Orthorhombic AgPSe from first principles

This crystal was modelled from CuPSe (Pnma; itself a constructed crystal) by replacing Cu by Ag.

Method
VASP relaxed the cell in r2SCAN, with PBE PAW potentials (P, Se, Ag), a 500 eV cutoff, Gaussian smearing of 0.1 eV. That geometry also served for the hybrid HSE06 (VASP). A copy was also relaxed with PBEsol (VASP) and the machine-learned potential PET-OMat-S.

Computing times, on virtual CPUs of a shared Intel Xeon server
Method | k-points | One run
r2SCAN (VASP) | 3×9×6 | not given
r2SCAN (GPAW) | 3×9×6 | 4.1 min on 8 CPUs
PBEsol (VASP) | 3×9×6 | not given
r2SCAN-L (VASP) | 3×9×6 | not given
HSEsol (VASP) | 2×5×3 | not given
HSE06 (VASP) | 4×10×6 | not given
PET-OMat-S | n/a | under 1 s on 1 CPU
One run is the wall time to compute the 12-atom cell from scratch, at fixed geometry with those k-points, plus any analysis of its bands, orbitals and charges, which differs between methods. HSE06 (VASP) takes its exact exchange from every second k-point along each axis.

The formation energy's elemental references include orthorhombic P. HSE06 tends to make a metal's bands too wide and its moments too large, so a GGA is often nearer to measurement. The density of states is a broadened average over interpolated bands, and can be 20% or more from the value at the Fermi level itself. A review of the runs doubts the density of states from PBEsol (VASP), r2SCAN (VASP) and r2SCAN-L (VASP), as the average over energy may be far from the value at the Fermi level itself, and can even change the other way.

Structure
The crystal is orthorhombic (Pnma). Its primitive cell in POSCAR format:
AgPSe
1.0
12.4154 0 0
0 3.6495 0
0 0 6.0159
P Ag Se
4 4 4
Direct
0.003 0.25 0.3808
0.997 0.75 0.6192
0.497 0.75 0.8808
0.503 0.25 0.1192
0.139 0.25 0.0974
0.861 0.75 0.9026
0.361 0.75 0.5974
0.639 0.25 0.4026
0.3391 0.25 0.2731
0.6609 0.75 0.7269
0.1609 0.75 0.7731
0.8391 0.25 0.2269

Properties
Property | r2SCAN | HSE06 | PBEsol | PET-OMat-S
Formation energy (eV/atom) | −0.081 | n/a | −0.029 | −0.060
Volume per atom (Å³) | 22.71 | n/a | 22.01 | 23.41
Bulk modulus (GPa) | n/a | n/a | n/a | 45
Density of states within 0.4 eV of E_F (states/eV per atom) | 0.12 | 0.06 | 0.17 | n/a

It has no band gap in r2SCAN, and the states at the Fermi level are mainly Se p and P p. It has none in HSE06 either.

Stability
At 0 K, PET-OMat-S finds no imaginary vibration in a supercell of 48 atoms.